Relaxed structures: I-42m V3S(110) on Fm-3m Cu(111)

1 cell of V3S(110) on 5 of Cu(111), with [001] along [1-21]; the film is strained by −3.3% and −4.9% in the plane and +3.6% along its normal. The learned potential PET-MAD placed the film on the substrate, for up to three pairs of terminations. DFT then relaxed up to 6 Å on each side of the interface, with the rest of the substrate held and the rest of the film rigid, and the same atoms of each slab alone.

The interface (30 Cu, 8 S and 24 V atoms), relaxed in r2SCAN+rVV10:
62
Lattice="0 4.3716 0 -6.3098 -2.1858 0 0 0 38.4" pbc="T T F"
Cu -5.047 -1.462 6.768
Cu -3.785 0.724 6.768
Cu -1.261 0.724 6.768
Cu -2.523 2.909 6.768
Cu 0.001 2.909 6.768
Cu -3.786 -0.734 8.795
Cu -5.048 1.452 8.795
Cu -2.524 1.452 8.795
Cu 0 1.452 8.795
Cu -1.262 3.638 8.795
Cu -6.305 -2.184 10.828
Cu -5.043 0.002 10.828
Cu -2.519 0.002 10.828
Cu -3.781 2.188 10.828
Cu -1.257 2.188 10.828
Cu -5.038 -1.456 12.885
Cu -6.298 0.741 12.864
Cu -3.783 0.728 12.91
Cu -1.265 0.742 12.864
Cu -2.525 2.919 12.882
Cu -6.305 -0.707 14.888
Cu -1.239 3.665 14.883
Cu -3.774 -0.755 14.971
Cu -5.024 1.479 14.957
Cu -2.52 1.485 14.952
Cu -5.057 -0.005 16.928
Cu -2.487 0 16.915
Cu -0.001 0.053 16.953
Cu -1.232 2.243 16.954
Cu -3.77 2.092 17.351
V -3.752 -0.133 19.074
V -6 0.945 19.196
V -1.501 0.937 19.181
S -5.622 -1.237 19.814
S -1.888 3.125 19.808
V -3.754 1.935 20.385
V -4.896 -0.101 21.74
V -2.598 -0.101 21.736
V -6.279 2.021 21.736
V -1.211 2.022 21.733
V -3.747 1.964 22.97
S -5.588 -1.256 23.671
S -1.902 3.113 23.664
V -5.987 0.929 24.2
V -1.51 0.931 24.202
V -3.744 -0.191 24.448
V -3.751 1.996 25.84
V -5.98 -1.258 26.089
V -1.529 3.131 26.084
S -5.594 0.928 26.598
S -1.902 0.945 26.625
V -3.748 -0.243 27.32
V -6.277 -0.208 28.508
V -1.214 -0.157 28.547
V -4.911 2.018 28.578
V -2.596 2.083 28.563
V -3.823 -0.125 29.926
S -1.844 0.936 30.56
V -1.224 3.133 30.698
V -5.866 -1.286 30.793
V -3.667 2.192 31.045
S -5.424 0.842 31.733

The strained slab of I-42m V3S(110) alone (8 S and 24 V atoms), relaxed in r2SCAN+rVV10:
32
Lattice="0 4.3716 0 -6.3098 -2.1858 0 0 0 26.88" pbc="T T F"
S -5.008 -1.383 6.658
V -3.25 -0.061 7.486
V -5.46 0.864 7.686
V -0.747 0.934 7.837
S -1.423 3.11 8.086
V -3.473 2.055 8.599
V -4.553 -0.16 9.94
V -2.253 -0.103 10.014
V -5.943 1.95 10.032
V -0.859 1.99 10.069
V -3.425 1.915 11.223
S -5.27 -1.264 11.92
S -1.603 3.103 11.96
V -5.663 0.916 12.503
V -1.194 0.92 12.53
V -3.434 -0.212 12.737
V -3.441 1.975 14.129
V -5.671 -1.279 14.378
V -1.22 3.11 14.374
S -5.285 0.907 14.887
S -1.592 0.924 14.915
V -3.439 -0.263 15.609
V -5.968 -0.229 16.797
V -0.904 -0.178 16.836
V -4.602 1.998 16.868
V -2.287 2.062 16.852
V -3.514 -0.146 18.215
S -1.535 0.915 18.849
V -0.914 3.112 18.988
V -5.557 -1.306 19.082
V -3.357 2.171 19.335
S -5.115 0.822 20.023
